Relaxed structures from a DFT study of interstitial H in amorphous In-Ga-Zn oxide (In:Ga:Zn = 2:3:1)

They can include metastable forms and reference structures, such as a clean host or a free molecule. Learned potentials proposed many of the starting structures, and made any amorphous part.

A periodic cell (Ga36HIn24O102Zn12, charge +1), relaxed in HSE06:
175
Lattice="13.0351 0 0 0 13.0351 0 0 0 13.0351" pbc="T T T"
Ga 1.673 1.019 0.012
Ga 8.597 4.355 0.031
O 0.661 7.804 0.042
O 11.307 6.818 0.209
Ga 5.52 3.364 0.3
O 5.417 9.957 0.294
O 3.494 0.872 0.355
O 6.799 4.65 0.504
Ga 3.556 5.623 0.51
Ga 0.095 6.085 0.563
O 8.422 10.304 0.825
O 8.388 0.121 0.927
In 6.73 11.558 0.943
O 12.524 4.279 1.009
O 8.009 7.558 1.258
Ga 4.294 8.75 1.269
O 11.969 9.618 1.31
O 1.916 5.552 1.378
Zn 9.739 6.645 1.356
In 0.317 11.15 1.406
Ga 12.01 1.249 1.463
O 0.771 1.654 1.5
O 9.593 4.752 1.508
In 9.898 11.712 1.607
O 11.797 12.506 1.824
Ga 4.278 1.098 2.017
O 5.435 2.57 1.97
O 4.546 5.431 2.041
In 6.445 6.262 1.979
Zn 7.198 1.343 2.104
In 1.215 3.612 2.094
O 5.768 12.976 2.058
O 5.693 8.203 2.474
O 2.898 8.647 2.508
O 10.979 2.193 2.64
O 12.897 6.84 2.578
In 11.164 4.27 2.78
In 8.22 9.109 2.795
O 2.901 2.738 2.935
In 11.645 8.429 2.985
In 1.859 6.987 3.084
O 10.094 10.208 3.089
O 7.201 10.937 3.088
Zn 4.418 3.96 3.217
O 9.803 7.479 3.188
O 1.073 11.119 3.286
O 8.111 2.36 3.401
O 3.664 0.225 3.524
O 9.485 12.837 3.524
O 0.023 4.083 3.711
O 7.264 5.532 3.697
Ga 9.707 1.59 3.83
Zn 5.264 12.073 3.889
In 2.615 9.997 4.168
Ga 2.656 1.494 4.321
Ga 8.081 11.999 4.312
Zn 7.163 3.692 4.436
Zn 5.615 8.734 4.375
O 4.567 10.374 4.45
O 0.935 0.941 4.616
O 10.209 4.822 4.626
O 2.388 5.623 4.576
In 8.795 6.402 4.676
Ga 10.783 10.771 4.721
Ga 0.582 12.203 4.738
O 7.642 8.644 4.832
O 11.896 9.264 4.841
O 5.259 3.68 4.865
O 6.693 12.944 4.994
Ga 0.723 4.968 5.119
O 1.917 8.264 5.15
O 11.86 12.132 5.252
O 10.321 1.979 5.534
O 9.127 11.023 5.553
O 5.201 7.355 5.735
O 1.842 11.273 5.794
O 12.943 6.396 5.942
O 2.865 2.243 5.976
Ga 9.875 3.688 6.087
O 8.043 3.825 6.212
In 3.229 6.9 6.183
Zn 0.752 1.982 6.286
Ga 4.2 3.49 6.281
In 0.061 8.493 6.334
Ga 8.001 9.745 6.3
Zn 11.08 0.47 6.547
O 0.508 3.874 6.568
O 8.298 6.813 6.668
O 6.556 10.793 6.758
Ga 6.278 12.668 6.776
O 4.456 12.847 6.867
O 3.389 4.944 7.144
Ga 6.418 7.001 7.063
Ga 3.121 11.565 7.068
H 12.659 11.041 7.234
O 12.719 0.898 7.437
O 12.16 10.244 7.444
O 10.776 4.538 7.508
Ga 12.116 5.816 7.481
O 11.304 7.475 7.67
O 7.117 0.889 7.803
O 5.02 2.76 7.751
O 9.074 9.366 7.801
O 3.712 9.982 7.834
In 7.071 3.174 7.892
Ga 9.524 7.524 7.854
O 9.929 12.65 7.878
O 6.08 5.562 8.141
O 1.055 8.447 8.136
Zn 10.371 10.843 8.148
In 1.704 4.186 8.243
O 6.452 8.511 8.198
Ga 5.509 10.103 8.201
O 3.58 7.241 8.263
In 3.734 1.253 8.374
O 9.177 2.428 8.497
O 2.486 12.58 8.462
Ga 8.723 0.674 8.656
O 1.845 2.196 8.692
O 0.255 5.511 8.896
Ga 4.314 5.629 8.914
Ga 0.301 1.261 9.101
Ga 2.725 8.711 9.074
O 5.918 11.576 9.197
In 10.65 3.497 9.322
O 8.899 7.061 9.53
In 12.761 9.353 9.482
Zn 7.735 8.801 9.611
O 3.021 4.522 9.827
O 7.169 3.774 9.862
O 11.287 10.785 9.917
O 12.229 2.399 10.014
O 1.73 10.128 10.061
Ga 2.15 11.902 10.1
In 7.202 5.791 10.307
O 0.581 12.891 10.259
O 8.21 0.38 10.491
O 3.97 1.677 10.485
Ga 0.612 6.439 10.482
O 4.35 9.217 10.548
O 5.111 6.031 10.565
O 2.027 7.648 10.626
O 12.176 7.613 10.568
Ga 7.03 11.893 10.561
O 8.037 10.345 10.794
O 10.994 4.636 10.939
Zn 7.271 2.307 11.02
Ga 3.064 3.204 11.114
In 10.387 6.617 11.169
O 6.811 7.873 11.218
Zn 9.905 10.489 11.222
Ga 4.944 7.668 11.318
O 3.517 12.09 11.294
In 12.341 11.971 11.53
Ga 4.63 0.57 11.858
O 1.521 2.478 11.913
In 12.521 3.431 11.924
O 0.588 5.271 11.875
O 8.607 5.802 11.911
O 12.952 9.953 11.883
Ga 4.241 10.512 11.934
O 10.078 8.698 11.988
Ga 1.621 8.937 11.958
O 5.96 12.206 12.037
O 8.756 2.755 12.215
O 5.932 1.896 12.321
In 9.543 0.899 12.386
O 10.444 12.015 12.357
O 3.912 4.043 12.627
In 8.024 8.732 12.585
O 11.515 1.638 12.745
Ga 11.945 8.58 12.76
O 0.884 12.396 12.911
O 4.264 7.27 13.032
O 2.877 9.761 12.985

A periodic cell (Ga36HIn24O102Zn12, charge +1), relaxed in r2SCAN:
175
Lattice="13.0351 0 0 0 13.0351 0 0 0 13.0351" pbc="T T T"
Ga 1.689 1.015 0.025
Ga 8.617 4.34 0.042
O 0.7 7.85 0.022
O 4.283 7.312 0.071
O 11.333 6.817 0.23
Ga 5.534 3.322 0.288
O 3.512 0.842 0.367
O 6.801 4.631 0.478
Ga 3.594 5.621 0.517
O 5.253 10.043 0.47
Ga 0.135 6.11 0.574
O 8.432 10.268 0.876
O 8.411 0.089 0.965
O 12.534 4.292 1.011
In 0.867 10.65 1.025
In 6.761 11.564 0.996
O 8.027 7.508 1.277
O 11.998 9.666 1.334
O 1.948 5.571 1.376
Zn 9.778 6.64 1.381
Ga 12.04 1.277 1.458
O 0.79 1.708 1.495
O 9.567 4.752 1.541
Ga 4.452 8.681 1.45
In 10.036 11.682 1.665
Ga 4.285 1.106 2.038
O 5.451 2.583 1.982
In 6.509 6.179 2.011
Zn 7.227 1.349 2.123
In 1.244 3.646 2.126
O 4.551 5.459 2.085
O 11.947 12.595 2.141
O 5.8 13.004 2.102
O 2.883 8.742 2.406
O 10.967 2.218 2.615
O 12.949 6.86 2.558
O 5.813 8.158 2.604
In 11.172 4.299 2.79
In 8.209 9.088 2.818
O 2.936 2.682 2.91
In 11.674 8.444 2.988
O 1.101 11.133 3.049
In 1.927 7.014 3.085
O 10.092 10.191 3.15
O 7.198 10.928 3.148
Zn 4.416 3.952 3.228
O 9.827 7.473 3.201
O 8.11 2.397 3.409
O 3.636 0.139 3.498
O 9.453 12.871 3.514
O 0.015 4.107 3.729
Ga 13.018 12.475 3.738
Ga 9.707 1.622 3.832
O 7.27 5.505 3.77
Zn 5.305 12.085 3.918
In 2.627 10.142 4.105
Ga 2.575 1.393 4.254
Ga 8.096 12.011 4.349
O 0.801 0.949 4.391
O 4.605 10.374 4.425
Zn 7.149 3.671 4.492
O 2.402 5.543 4.534
Zn 5.649 8.755 4.497
O 10.231 4.864 4.647
In 8.799 6.432 4.723
Ga 10.784 10.704 4.809
O 5.239 3.623 4.877
O 7.697 8.608 4.882
O 11.932 9.24 4.87
O 2.107 8.209 4.983
Ga 0.687 5.03 5.139
O 11.791 12.182 5.088
O 6.703 12.938 5.064
O 10.348 2.022 5.533
O 9.134 11.033 5.619
O 5.26 7.317 5.768
O 2.772 2.122 5.925
O 1.773 10.826 5.922
O 0 6.533 5.97
Zn 0.64 1.945 6.115
Ga 9.894 3.739 6.108
In 3.279 6.783 6.132
O 8.051 3.836 6.245
In 0.45 8.873 6.177
Ga 4.128 3.363 6.251
Ga 8.018 9.731 6.339
Zn 11.084 0.45 6.482
O 0.484 3.837 6.52
O 8.321 6.798 6.749
O 6.524 10.719 6.76
Ga 6.261 12.617 6.843
O 4.418 12.718 6.869
O 3.377 4.849 7.124
Ga 6.435 6.962 7.13
Ga 3.06 11.42 7.06
H 12.663 11.188 7.265
O 12.702 0.919 7.385
O 12.155 10.367 7.38
O 10.798 4.678 7.494
Ga 12.164 6.002 7.489
O 4.981 2.655 7.714
O 7.108 0.879 7.839
In 7.016 3.204 7.919
Ga 9.52 7.534 7.938
O 11.314 7.592 7.929
O 9.06 9.385 7.867
O 3.73 9.911 7.945
O 9.959 12.706 7.886
O 1.057 8.386 8.068
In 1.668 4.118 8.209
O 6.066 5.49 8.16
O 3.58 7.177 8.22
Zn 10.338 10.891 8.166
O 6.43 8.451 8.302
Ga 5.524 10.065 8.25
In 3.712 1.141 8.382
O 2.422 12.483 8.434
O 9.159 2.491 8.55
Ga 8.734 0.72 8.666
O 1.872 2.15 8.746
O 0.252 5.491 8.896
Ga 4.292 5.589 8.931
Ga 2.694 8.64 9.017
Ga 0.302 1.23 9.055
O 5.968 11.589 9.171
In 10.731 3.546 9.266
In 12.584 9.213 9.278
O 8.874 7.064 9.604
Zn 7.731 8.801 9.677
O 2.981 4.518 9.823
O 7.052 3.756 9.924
O 11.262 10.744 9.922
O 12.262 2.396 9.994
O 1.625 10.032 10.035
Ga 2.084 11.816 10.082
O 0.537 12.848 10.214
In 7.178 5.779 10.384
O 8.226 0.364 10.523
O 4.018 1.677 10.481
Ga 0.665 6.381 10.478
O 5.072 6.062 10.584
O 2.112 7.563 10.581
O 12.258 7.611 10.637
Ga 7.027 11.883 10.588
O 4.311 9.271 10.7
O 8.04 10.341 10.854
Zn 7.28 2.277 11.032
O 11.024 4.623 10.959
Ga 3.068 3.187 11.093
In 10.425 6.602 11.182
O 6.793 7.871 11.282
Zn 9.915 10.493 11.256
O 3.462 12.106 11.262
Ga 4.921 7.693 11.366
In 12.331 12.01 11.571
Ga 1.573 8.927 11.765
Ga 4.622 0.554 11.856
O 1.538 2.462 11.905
In 12.553 3.414 11.931
O 0.64 5.26 11.9
O 8.632 5.805 11.948
O 10.112 8.691 11.989
O 12.943 10.022 11.993
Ga 4.165 10.573 12.048
O 5.913 12.136 12.056
O 8.77 2.745 12.22
In 9.526 0.87 12.408
O 5.97 1.825 12.357
O 10.461 11.967 12.484
O 3.934 4.036 12.621
In 8.079 8.693 12.613
O 11.538 1.561 12.729
Ga 11.941 8.596 12.79
O 2.58 9.961 12.926
O 0.822 12.452 12.964

A periodic cell (Ga36HIn24O102Zn12, charge +1), relaxed in HSE06:
175
Lattice="13.0351 0 0 0 13.0351 0 0 0 13.0351" pbc="T T T"
Ga 1.679 1.022 0.023
Ga 8.611 4.341 0.051
O 4.275 7.312 0.083
O 11.326 6.812 0.229
Ga 5.529 3.335 0.287
O 3.502 0.833 0.358
O 6.804 4.63 0.504
Ga 3.593 5.622 0.531
O 5.208 10.072 0.499
Ga 0.131 6.102 0.57
O 8.422 10.277 0.863
O 8.427 0.088 0.958
O 12.531 4.296 1.014
In 0.856 10.673 1.028
In 6.755 11.556 0.987
O 8.031 7.52 1.295
O 12.043 9.639 1.343
O 1.948 5.569 1.381
Zn 9.779 6.641 1.395
Ga 12.032 1.291 1.457
O 0.779 1.726 1.483
O 9.578 4.755 1.537
Ga 4.442 8.679 1.463
In 10.015 11.721 1.669
Ga 4.3 1.083 2.01
O 5.439 2.566 1.964
In 6.51 6.183 2.025
Zn 7.233 1.345 2.128
In 1.225 3.657 2.13
O 4.569 5.442 2.077
O 11.935 12.611 2.141
O 5.814 12.994 2.094
O 2.881 8.725 2.423
O 12.958 6.877 2.548
O 10.967 2.22 2.634
O 5.802 8.141 2.595
In 11.163 4.289 2.792
In 8.238 9.103 2.816
O 2.909 2.709 2.905
In 11.692 8.445 2.991
O 1.115 11.152 3.043
In 1.914 7.015 3.089
O 10.109 10.21 3.119
O 7.213 10.921 3.134
Zn 4.415 3.931 3.217
O 9.845 7.492 3.21
O 8.106 2.395 3.42
O 3.647 0.165 3.48
O 9.434 12.881 3.516
O 0.004 4.143 3.72
Ga 13.022 12.487 3.73
Ga 9.701 1.625 3.842
O 7.29 5.519 3.772
Zn 5.292 12.085 3.916
In 2.614 10.132 4.111
Ga 2.576 1.411 4.228
Ga 8.09 12.002 4.345
O 0.814 0.947 4.39
O 4.591 10.369 4.389
Zn 7.156 3.686 4.508
O 2.387 5.57 4.542
Zn 5.653 8.755 4.48
O 10.214 4.865 4.643
In 8.809 6.448 4.716
Ga 10.79 10.713 4.785
O 5.242 3.639 4.871
O 7.704 8.619 4.865
O 11.946 9.257 4.855
O 2.096 8.21 4.994
Ga 0.682 5.035 5.144
O 11.792 12.187 5.071
O 6.697 12.919 5.064
O 10.339 2.024 5.538
O 9.139 11.02 5.593
O 5.255 7.336 5.778
O 2.798 2.118 5.903
O 1.792 10.816 5.93
O 13.015 6.529 5.973
Zn 0.689 1.934 6.14
Ga 9.895 3.742 6.103
In 3.287 6.778 6.125
Ga 4.143 3.361 6.248
In 0.446 8.869 6.173
O 8.056 3.817 6.269
Ga 8.023 9.732 6.329
Zn 11.096 0.452 6.485
O 0.523 3.837 6.515
O 8.317 6.813 6.733
O 6.53 10.718 6.755
Ga 6.264 12.616 6.845
O 4.426 12.708 6.898
O 3.392 4.847 7.114
Ga 6.434 6.972 7.132
Ga 3.06 11.419 7.078
H 12.671 11.164 7.272
O 12.707 0.929 7.393
O 12.155 10.353 7.38
O 10.82 4.645 7.491
Ga 12.161 5.994 7.495
O 4.998 2.632 7.698
O 7.129 0.866 7.836
O 9.059 9.381 7.849
In 7.027 3.17 7.926
Ga 9.503 7.536 7.942
O 11.293 7.567 7.934
O 9.959 12.696 7.88
O 3.731 9.917 7.973
O 1.038 8.402 8.064
In 1.689 4.131 8.203
O 6.062 5.512 8.166
O 3.553 7.171 8.21
Ga 5.529 10.071 8.242
Zn 10.343 10.884 8.167
O 6.43 8.459 8.305
In 3.709 1.149 8.382
O 2.434 12.488 8.446
O 9.163 2.475 8.598
Ga 8.746 0.706 8.676
O 1.87 2.154 8.707
O 0.268 5.491 8.887
Ga 4.299 5.605 8.932
Ga 2.674 8.634 9.011
Ga 0.309 1.233 9.061
O 5.998 11.569 9.177
In 10.745 3.531 9.26
In 12.573 9.196 9.277
O 8.861 7.063 9.606
Zn 7.717 8.797 9.695
O 3.01 4.5 9.809
O 7.056 3.763 9.908
O 11.262 10.722 9.923
O 12.27 2.395 9.999
O 1.617 10.034 10.037
Ga 2.089 11.813 10.084
O 0.536 12.84 10.21
In 7.178 5.777 10.372
O 8.24 0.354 10.527
O 3.994 1.662 10.477
Ga 0.642 6.379 10.48
O 5.088 6.081 10.58
O 2.079 7.568 10.565
O 12.232 7.597 10.619
Ga 7.036 11.876 10.602
O 4.292 9.256 10.743
O 11.023 4.621 10.939
O 8.052 10.339 10.86
Zn 7.287 2.291 11.034
Ga 3.075 3.187 11.098
In 10.418 6.589 11.191
O 6.8 7.878 11.313
Zn 9.922 10.492 11.277
O 3.463 12.091 11.272
Ga 4.934 7.694 11.391
In 12.341 11.981 11.554
Ga 1.557 8.925 11.758
Ga 4.62 0.549 11.851
O 1.539 2.465 11.901
In 12.547 3.417 11.928
O 0.622 5.25 11.892
O 8.626 5.788 11.936
O 10.113 8.683 12.003
O 12.93 10.01 11.991
Ga 4.125 10.557 12.072
O 5.931 12.156 12.062
O 5.941 1.853 12.33
O 8.75 2.736 12.251
In 9.53 0.874 12.403
O 10.482 11.987 12.478
O 3.937 4.051 12.617
In 8.097 8.686 12.626
O 11.511 1.602 12.745
Ga 11.945 8.583 12.799
O 2.537 9.96 12.937
O 0.687 7.822 13.02
O 0.801 12.462 12.962

A periodic cell (Ga36HIn24O102Zn12, charge +1), relaxed in r2SCAN:
175
Lattice="13.0351 0 0 0 13.0351 0 0 0 13.0351" pbc="T T T"
Ga 1.678 1.069 0.034
Ga 8.594 4.229 0.167
O 11.361 6.882 0.212
Ga 5.56 3.301 0.266
O 3.505 0.793 0.366
O 5.385 10.022 0.4
O 6.776 4.645 0.494
Ga 3.659 5.67 0.48
Ga 0.163 6.21 0.569
Ga 3.934 8.954 0.882
O 12.515 4.38 1.031
O 8.379 12.994 0.969
O 8.442 10.219 1.095
In 0.232 11.148 1.163
In 6.747 11.454 1.22
O 2.005 5.624 1.32
Zn 9.752 6.552 1.275
O 8.004 7.507 1.312
O 11.7 9.704 1.259
Ga 12.011 1.249 1.498
O 0.77 1.697 1.531
O 9.574 4.671 1.616
O 11.755 12.5 1.779
In 9.956 11.539 1.871
Ga 4.348 1.053 2.002
O 5.42 2.579 1.964
In 1.201 3.703 2.041
Zn 7.303 1.255 2.117
O 4.562 5.623 2.106
In 6.524 6.287 2.183
O 5.829 12.957 2.24
O 0.035 6.919 2.51
O 3.093 8.741 2.455
O 10.995 2.135 2.742
In 11.153 4.227 2.85
O 2.864 2.904 2.922
In 11.669 8.423 2.903
In 2.04 7.036 3.014
In 8.302 8.893 3.037
O 1.201 11.412 2.988
Zn 4.451 4.002 3.141
O 9.999 7.237 3.11
O 8.101 2.334 3.415
O 6.243 8.102 3.377
O 10.123 10.085 3.438
O 7.198 10.754 3.446
O 3.676 0.434 3.602
O 9.328 12.794 3.562
O 0.033 4.095 3.734
O 7.38 5.426 3.818
Ga 9.679 1.528 3.886
In 2.55 10.158 3.971
Ga 2.527 1.67 4.267
O 12.55 9.541 4.38
O 0.834 1.027 4.55
Zn 7.153 3.613 4.512
Zn 5.788 9.629 4.457
Zn 5.137 12.572 4.487
O 2.391 5.656 4.553
Ga 8.159 11.869 4.59
Ga 0.502 12.251 4.568
O 5.224 3.674 4.82
O 10.287 4.701 4.754
In 8.964 6.31 4.772
H 5.779 7.301 4.819
O 4.313 10.8 4.762
Ga 0.662 5.156 5.047
O 2.175 8.306 4.999
O 8.56 8.358 5.092
Ga 11.011 10.518 5.106
O 11.807 12.191 5.161
O 6.846 12.832 5.408
O 10.245 1.885 5.6
O 5.39 7.151 5.739
O 1.712 11.255 5.669
O 12.827 6.582 5.865
O 9.231 11.006 5.872
O 2.715 2.35 5.971
In 0.298 8.676 6.04
Zn 0.513 2.192 6.093
In 3.305 6.881 6.115
Ga 4.157 3.51 6.237
Ga 9.823 3.582 6.197
O 7.99 3.673 6.287
Ga 8.22 9.529 6.42
O 6.468 10.084 6.36
Zn 11.083 0.377 6.542
O 0.392 4.107 6.556
O 4.519 12.844 6.708
Ga 3.187 11.5 6.784
O 8.339 6.457 6.877
O 11.595 9.824 6.86
O 3.344 4.964 7.1
Ga 6.539 6.776 7.182
Ga 6.302 12.657 7.173
O 12.534 1.277 7.396
Ga 12.173 5.744 7.414
O 10.779 4.508 7.53
O 4.944 2.702 7.679
O 3.715 9.958 7.739
O 1.01 8.529 7.95
In 6.958 3.274 8.032
O 5.924 5.306 8.031
Ga 9.45 7.317 8.037
O 11.239 7.252 8.046
Ga 5.53 9.805 7.982
Zn 10.323 10.861 7.979
O 9.98 12.721 8.023
O 7.051 0.995 8.1
O 8.996 9.188 8.082
In 1.704 4.201 8.205
O 3.586 7.281 8.179
O 2.537 12.516 8.237
In 3.622 1.264 8.289
O 6.358 8.21 8.388
O 9.115 2.539 8.661
O 6.321 11.427 8.707
Ga 8.76 0.767 8.751
O 1.812 2.241 8.754
O 0.305 5.568 8.889
Ga 4.287 5.653 8.91
Ga 2.622 8.733 8.941
In 12.277 8.939 8.944
Ga 0.237 1.338 9.037
In 10.726 3.51 9.355
O 8.826 6.901 9.722
Zn 7.697 8.703 9.718
O 11.322 10.609 9.71
O 2.993 4.599 9.826
Ga 2.12 11.863 9.874
O 1.744 10.092 10.014
O 0.542 12.825 9.958
O 12.22 2.351 10.135
O 6.997 3.774 10.063
O 3.983 1.77 10.428
Ga 7.039 11.852 10.422
O 8.177 0.34 10.543
O 5.125 6.128 10.514
Ga 0.688 6.453 10.495
O 2.113 7.662 10.534
O 4.585 9.383 10.482
In 7.21 5.723 10.707
O 12.262 7.678 10.66
O 7.976 10.312 10.845
Zn 7.278 2.196 11.048
O 11.055 4.649 10.98
Zn 9.899 10.473 11.019
Ga 3.07 3.266 11.097
O 3.439 12.19 11.1
In 10.44 6.602 11.212
Ga 4.977 7.775 11.243
In 12.343 11.983 11.292
O 6.849 7.827 11.403
Ga 1.549 9.083 11.719
Ga 4.558 0.595 11.767
Ga 4.381 10.711 11.783
O 5.828 12.089 11.812
O 0.642 5.326 11.911
O 10.081 8.728 11.919
O 1.565 2.568 11.976
In 12.535 3.465 12.005
O 8.742 5.752 12.148
O 12.988 10.151 12.085
O 10.462 12 12.1
O 8.679 2.637 12.343
O 5.922 1.771 12.358
In 9.567 0.799 12.46
O 3.99 4.085 12.604
Ga 11.938 8.66 12.709
In 8.099 8.776 12.695
O 2.876 9.927 12.738
O 11.459 1.729 12.835
O 0.789 12.56 12.762
O 4.234 7.361 12.952
O 0.724 7.958 13.028

A periodic cell (Ga36HIn24O102Zn12, charge +1), relaxed in HSE06:
175
Lattice="13.0351 0 0 0 13.0351 0 0 0 13.0351" pbc="T T T"
Ga 1.673 1.072 0.042
Ga 8.594 4.218 0.165
O 11.359 6.883 0.19
Ga 5.554 3.312 0.271
O 3.499 0.808 0.37
O 5.341 10.067 0.446
O 6.787 4.635 0.502
Ga 3.669 5.684 0.499
Ga 0.162 6.21 0.555
Ga 3.906 8.962 0.892
O 12.518 4.386 1.021
O 8.427 12.977 0.978
O 8.45 10.216 1.084
O 11.749 9.691 1.247
In 0.212 11.169 1.182
O 2.012 5.63 1.323
Zn 9.766 6.539 1.272
O 8.021 7.503 1.305
In 6.755 11.413 1.269
Ga 12.005 1.262 1.496
O 0.761 1.711 1.531
O 9.593 4.659 1.599
O 11.719 12.511 1.746
In 9.922 11.573 1.915
Ga 4.386 1.033 1.979
O 5.388 2.591 1.956
In 1.182 3.719 2.041
Zn 7.345 1.231 2.126
O 4.597 5.623 2.1
In 6.55 6.281 2.186
O 5.868 12.97 2.184
O 0.039 6.944 2.473
O 3.072 8.724 2.465
O 10.998 2.134 2.758
In 11.14 4.217 2.853
In 11.677 8.428 2.884
O 2.819 2.964 2.963
In 2.015 7.034 3.014
In 8.338 8.879 3.03
O 1.177 11.386 3.011
Zn 4.446 3.999 3.14
O 10.021 7.237 3.094
O 8.104 2.332 3.426
O 6.304 8.075 3.384
O 10.14 10.094 3.415
O 7.24 10.744 3.428
O 3.702 0.472 3.583
O 9.309 12.807 3.598
O 0.01 4.145 3.713
O 7.413 5.42 3.808
Ga 9.681 1.537 3.905
In 2.54 10.143 3.986
Ga 2.529 1.68 4.249
O 12.534 9.501 4.391
Zn 5.808 9.615 4.412
Zn 7.155 3.619 4.528
O 0.855 1.018 4.564
O 2.367 5.68 4.556
O 4.335 10.771 4.643
Ga 8.145 11.861 4.612
Ga 0.513 12.252 4.586
Zn 5.07 12.572 4.565
O 5.224 3.699 4.826
O 10.274 4.702 4.756
In 8.973 6.315 4.76
H 5.775 7.283 4.831
O 2.159 8.308 5.02
Ga 0.661 5.133 5.063
O 8.649 8.356 5.073
Ga 11.014 10.503 5.101
O 11.819 12.17 5.167
O 6.825 12.801 5.426
O 10.245 1.892 5.613
O 5.376 7.131 5.737
O 1.746 11.28 5.677
O 12.827 6.554 5.885
O 9.23 10.986 5.86
O 2.74 2.331 5.963
In 0.272 8.634 6.041
In 3.299 6.872 6.105
Zn 0.587 2.155 6.153
Ga 4.158 3.512 6.236
Ga 9.821 3.587 6.199
O 7.993 3.667 6.312
O 6.479 10.008 6.319
Ga 8.237 9.499 6.4
Zn 11.09 0.379 6.543
O 0.415 4.083 6.561
O 4.505 12.818 6.692
O 11.578 9.801 6.849
O 8.312 6.482 6.861
Ga 3.151 11.52 6.852
O 3.335 4.96 7.088
Ga 6.517 6.777 7.188
Ga 6.286 12.688 7.188
O 12.569 1.214 7.406
Ga 12.163 5.732 7.427
O 10.793 4.478 7.538
O 4.951 2.689 7.666
O 3.717 9.964 7.738
O 0.976 8.565 7.948
Ga 5.538 9.807 7.934
In 6.953 3.279 8.043
O 5.904 5.308 8.033
O 11.211 7.234 8.028
Ga 9.425 7.309 8.038
Zn 10.317 10.861 7.964
O 9.949 12.717 7.996
O 7.05 1.014 8.099
O 8.98 9.172 8.073
In 1.71 4.228 8.213
O 3.555 7.277 8.163
In 3.612 1.308 8.316
O 2.58 12.549 8.298
O 6.333 8.212 8.391
O 1.793 2.26 8.717
O 9.113 2.532 8.701
O 6.327 11.424 8.669
Ga 8.754 0.764 8.754
O 0.308 5.579 8.883
Ga 4.285 5.677 8.923
Ga 2.593 8.73 8.923
In 12.232 8.914 8.924
Ga 0.238 1.339 9.053
In 10.72 3.501 9.365
O 8.818 6.893 9.723
Zn 7.677 8.701 9.718
O 11.32 10.592 9.685
O 3.013 4.591 9.821
Ga 2.133 11.876 9.917
O 1.787 10.105 10.012
O 0.556 12.835 9.981
O 12.227 2.365 10.131
O 7.009 3.787 10.06
O 3.956 1.776 10.436
Ga 7.03 11.843 10.406
O 8.16 0.332 10.527
O 5.141 6.162 10.511
Ga 0.666 6.463 10.499
O 2.084 7.671 10.507
O 4.613 9.399 10.537
O 12.23 7.663 10.632
In 7.211 5.727 10.71
O 7.977 10.313 10.824
Zn 7.285 2.197 11.047
O 11.058 4.648 10.97
Zn 9.898 10.483 11.003
Ga 3.069 3.283 11.12
In 10.434 6.592 11.214
O 3.412 12.202 11.166
Ga 5.002 7.794 11.275
In 12.358 11.958 11.279
O 6.872 7.828 11.429
Ga 1.554 9.089 11.702
Ga 4.554 0.604 11.771
Ga 4.377 10.725 11.816
O 5.813 12.1 11.771
O 0.635 5.322 11.898
O 10.092 8.736 11.909
O 1.564 2.57 11.982
In 12.533 3.473 12.005
O 10.473 12.046 12.011
O 8.744 5.728 12.133
O 12.99 10.143 12.058
O 5.901 1.798 12.339
O 8.669 2.615 12.364
In 9.583 0.801 12.465
O 3.995 4.111 12.604
Ga 11.949 8.657 12.693
In 8.139 8.768 12.695
O 2.859 9.921 12.745
O 11.446 1.763 12.849
O 0.765 12.567 12.786
O 4.235 7.375 12.966
O 0.717 7.939 12.974
